Relaxed structures: I41/a BaMoO4(001) on F-43m CdS(110)

3 cells of BaMoO4(001) on 4 of CdS(110), with [110] along [1-10]; the film is strained by +4.9% and −1.1% in the plane and −1.7% along its normal. The learned potential PET-MAD placed the film on the substrate, for up to three pairs of terminations. DFT then relaxed up to 6 Å on each side of the interface, with the rest of the substrate held and the rest of the film rigid, and the same atoms of each slab alone.

The interface (18 Ba, 44 Cd, 18 Mo, 72 O and 44 S atoms), relaxed in r2SCAN+rVV10:
196
Lattice="-8.2902 0 0 -4.1451 -11.7241 0 0 0 53.76" pbc="T T F"
S -10.355 -10.134 6.877
S -6.21 -10.134 6.877
S -6.21 -4.272 6.877
S -2.065 -4.272 6.877
Cd -8.283 -11.281 7.526
Cd -4.138 -11.281 7.526
Cd -8.283 -5.42 7.526
Cd -4.138 -5.42 7.526
Cd -10.358 -8.759 8.974
Cd -6.213 -8.759 8.974
Cd -6.213 -2.897 8.974
Cd -2.067 -2.897 8.974
S -8.285 -7.306 9.143
S -4.14 -7.306 9.143
S -8.285 -1.444 9.143
S -4.14 -1.444 9.143
S -10.359 -10.213 11.115
S -6.214 -10.213 11.115
S -6.214 -4.351 11.115
S -2.069 -4.351 11.115
Cd -8.287 -11.676 11.209
Cd -4.142 -11.676 11.209
Cd -8.287 -5.814 11.209
Cd -4.142 -5.814 11.209
Cd -10.363 -8.793 13.219
Cd -6.218 -8.793 13.219
S -8.29 -7.327 13.219
S -4.145 -7.327 13.219
Cd -6.218 -2.931 13.219
Cd -2.073 -2.931 13.219
S -8.29 -1.466 13.219
S -4.145 -1.466 13.219
S -10.363 -10.258 15.292
S -6.218 -10.258 15.292
Cd -8.29 -5.862 15.292
Cd -4.145 -5.862 15.292
S -6.218 -4.396 15.292
S -2.072 -4.396 15.292
Cd -4.145 0 15.292
Cd 0 0 15.292
Cd -10.363 -8.793 17.364
Cd -6.218 -8.793 17.364
S -8.29 -7.327 17.364
S -4.145 -7.327 17.364
Cd -6.218 -2.931 17.364
Cd -2.073 -2.931 17.364
S -8.29 -1.466 17.364
S -4.145 -1.466 17.364
S -10.363 -10.258 19.437
S -6.218 -10.258 19.437
Cd -8.29 -5.862 19.437
Cd -4.145 -5.862 19.437
S -6.218 -4.396 19.437
S -2.072 -4.396 19.437
Cd -4.145 0 19.437
Cd 0 0 19.437
Cd -10.363 -8.793 21.509
Cd -6.218 -8.793 21.509
S -8.29 -7.327 21.509
S -4.145 -7.327 21.509
Cd -6.218 -2.931 21.509
Cd -2.073 -2.931 21.509
S -8.29 -1.466 21.509
S -4.145 -1.466 21.509
Cd -8.304 -11.589 23.492
Cd -4.114 -11.595 23.487
S -6.218 -4.5 23.537
S -2.076 -4.499 23.51
S -6.208 -10.17 23.598
Cd -8.304 -5.949 23.611
S -10.356 -10.116 23.707
Cd -4.133 -5.979 23.657
S -4.085 -1.591 25.34
Cd -6.28 -2.812 25.413
Cd -2.009 -3.013 25.537
S -8.362 -1.425 25.471
Cd -6.206 -8.712 25.687
S -8.325 -7.318 25.768
S -4.102 -7.284 25.877
Cd -10.346 -8.904 26.058
Cd -8.112 -5.448 27.409
Cd -4.24 -5.258 27.426
Cd -4.057 -0.229 27.385
Cd -4.311 -11.642 27.487
S -6.371 -10.298 27.622
S -6.247 -3.801 27.714
S -1.984 -4.192 27.758
S -10.325 -10.724 27.855
O -3.591 -1.507 29.343
O -9.493 -8.209 29.544
O -0.663 -1.072 29.46
O -7.482 -6.136 29.567
O -4.62 -5.595 29.73
O -3.931 -9.244 29.809
Ba -6.29 -1.441 30.353
Mo -2.145 -1.421 30.387
Ba -6.487 -9.177 30.498
Mo -10.626 -9.116 30.538
Ba -2.022 -5.596 30.555
Mo -6.174 -5.54 30.601
O -9.953 -10.657 31.218
O -6.636 -3.977 31.321
O -1.863 -2.902 31.318
O -2.474 -0.056 31.463
O -10.846 -7.911 31.839
O -6.037 -6.814 31.809
O -7.95 -0.921 32.543
O -4.718 -9.85 32.606
O -8.005 -8.768 32.616
O -8.79 -5.881 32.631
O -3.849 -4.839 32.572
O -4.7 -2.031 32.558
Ba -8.467 -11.245 33.546
Mo -4.27 -11.258 33.569
Mo -8.412 -7.34 33.589
Ba -8.378 -3.406 33.559
Mo -4.266 -3.434 33.568
Ba -4.266 -7.36 33.686
O -5.666 -11.673 34.574
O -11.151 -10.839 34.566
O -9.811 -7.765 34.574
O -7.006 -6.931 34.566
O -5.666 -3.857 34.574
O -2.861 -3.023 34.566
O -7.741 -9.721 35.718
O -4.934 -8.884 35.726
O -3.596 -5.813 35.718
O -9.08 -4.976 35.726
O -7.741 -1.905 35.718
O -4.934 -1.068 35.726
Ba -10.483 -9.305 36.692
Mo -6.34 -9.304 36.718
Ba -6.338 -5.397 36.692
Mo -2.195 -5.396 36.718
Mo -6.34 -1.488 36.718
Ba -2.193 -1.489 36.692
O -5.913 -10.714 37.716
O -6.775 -7.895 37.713
O -10.058 -6.806 37.716
O -2.63 -3.987 37.713
O -5.913 -2.898 37.716
O -6.775 -0.079 37.713
O -8.844 -9.85 38.783
O -3.838 -8.762 38.783
O -4.699 -5.942 38.783
O -7.983 -4.854 38.783
O -8.844 -2.034 38.783
O -3.838 -0.946 38.783
Mo -8.41 -11.259 39.779
Ba -4.265 -11.261 39.806
Ba -8.41 -7.354 39.806
Mo -4.265 -7.351 39.779
Mo -8.41 -3.443 39.779
Ba -4.265 -3.446 39.806
O -9.811 -11.673 40.78
O -7.006 -10.839 40.772
O -5.666 -7.765 40.78
O -2.861 -6.931 40.772
O -1.521 -3.857 40.78
O -7.006 -3.023 40.772
O -3.596 -9.721 41.925
O -9.08 -8.884 41.933
O -7.741 -5.813 41.925
O -4.935 -4.976 41.933
O -3.596 -1.905 41.925
O -0.789 -1.068 41.933
Mo -10.485 -9.304 42.924
Ba -6.339 -9.306 42.897
Mo -6.34 -5.396 42.924
Ba -2.194 -5.398 42.897
Ba -6.339 -1.49 42.897
Mo -2.195 -1.488 42.924
O -10.073 -10.726 43.91
O -10.907 -7.884 43.909
O -5.928 -6.818 43.91
O -6.762 -3.976 43.909
O -1.783 -2.91 43.91
O -2.617 -0.068 43.909
O -4.628 -9.775 44.964
O -8.06 -8.841 44.958
O -8.774 -5.867 44.964
O -3.915 -4.932 44.958
O -4.628 -1.959 44.964
O -8.06 -1.024 44.958
Mo -4.271 -11.263 45.907
Mo -8.416 -7.355 45.907
Mo -4.271 -3.447 45.907
Ba -8.419 -11.261 45.999
Ba -4.274 -7.353 45.999
Ba -8.419 -3.445 45.999
O -5.691 -11.563 46.89
O -11.139 -10.966 46.889
O -9.836 -7.655 46.89
O -6.994 -7.058 46.889
O -5.691 -3.747 46.89
O -2.849 -3.15 46.889

The strained slab of I41/a BaMoO4(001) alone (18 Ba, 18 Mo and 72 O atoms), relaxed in r2SCAN+rVV10:
108
Lattice="-8.2902 0 0 -4.1451 -11.7241 0 0 0 30.72" pbc="T T F"
O -3.596 -9.622 6.735
O -9.064 -9.023 6.736
O -7.741 -5.714 6.735
O -4.919 -5.115 6.736
O -3.596 -1.806 6.735
O -0.774 -1.207 6.736
Ba -6.332 -9.32 7.618
Ba -2.187 -5.412 7.618
Ba -6.332 -1.504 7.618
Mo -10.476 -9.321 7.729
Mo -6.33 -5.413 7.729
Mo -2.186 -1.505 7.729
O -10.122 -10.811 8.674
O -10.829 -7.831 8.672
O -5.977 -6.903 8.674
O -6.684 -3.923 8.672
O -1.832 -2.995 8.674
O -2.539 -0.015 8.672
O -4.668 -9.853 9.694
O -7.993 -8.788 9.695
O -8.813 -5.945 9.694
O -3.848 -4.88 9.695
O -4.668 -2.037 9.694
O -7.993 -0.972 9.695
Ba -8.401 -11.274 10.722
Mo -4.255 -11.273 10.684
Mo -8.4 -7.365 10.684
Ba -4.256 -7.366 10.722
Ba -8.401 -3.458 10.722
Mo -4.255 -3.457 10.684
O -5.655 -11.687 11.684
O -11.14 -10.854 11.677
O -9.8 -7.779 11.684
O -6.995 -6.946 11.677
O -5.655 -3.871 11.684
O -2.85 -3.038 11.677
O -7.73 -9.735 12.829
O -4.924 -8.898 12.837
O -3.585 -5.827 12.829
O -9.069 -4.99 12.837
O -7.73 -1.919 12.829
O -4.924 -1.082 12.837
Ba -10.472 -9.319 13.803
Mo -6.329 -9.319 13.829
Ba -6.327 -5.411 13.803
Mo -2.184 -5.41 13.829
Mo -6.329 -1.502 13.829
Ba -2.182 -1.503 13.803
O -5.902 -10.728 14.827
O -6.764 -7.909 14.823
O -10.047 -6.82 14.827
O -2.619 -4.001 14.823
O -5.902 -2.912 14.827
O -6.764 -0.093 14.823
O -8.833 -9.864 15.894
O -3.828 -8.776 15.894
O -4.688 -5.957 15.894
O -7.973 -4.868 15.894
O -8.833 -2.049 15.894
O -3.828 -0.96 15.894
Mo -8.399 -11.273 16.89
Ba -4.254 -11.276 16.917
Ba -8.399 -7.368 16.917
Mo -4.254 -7.365 16.89
Mo -8.399 -3.457 16.89
Ba -4.254 -3.46 16.917
O -9.8 -11.687 17.891
O -6.995 -10.854 17.883
O -5.655 -7.779 17.891
O -2.85 -6.946 17.883
O -1.51 -3.871 17.891
O -6.995 -3.038 17.883
O -3.585 -9.735 19.036
O -9.069 -8.898 19.044
O -7.73 -5.827 19.036
O -4.924 -4.99 19.044
O -3.585 -1.919 19.036
O -0.779 -1.082 19.044
Mo -10.474 -9.318 20.035
Ba -6.328 -9.32 20.008
Mo -6.329 -5.41 20.035
Ba -2.183 -5.412 20.008
Ba -6.328 -1.504 20.008
Mo -2.184 -1.502 20.035
O -10.062 -10.74 21.021
O -10.896 -7.898 21.02
O -5.917 -6.832 21.021
O -6.751 -3.99 21.02
O -1.772 -2.924 21.021
O -2.606 -0.082 21.02
O -4.618 -9.789 22.074
O -8.05 -8.855 22.069
O -8.763 -5.881 22.074
O -3.905 -4.947 22.069
O -4.618 -1.973 22.074
O -8.05 -1.039 22.069
Mo -4.26 -11.277 23.018
Mo -8.405 -7.369 23.018
Mo -4.26 -3.461 23.018
Ba -8.409 -11.275 23.109
Ba -4.263 -7.367 23.109
Ba -8.408 -3.459 23.109
O -5.68 -11.578 24
O -11.128 -10.981 24
O -9.825 -7.67 24
O -6.983 -7.073 24
O -5.68 -3.762 24
O -2.838 -3.165 24
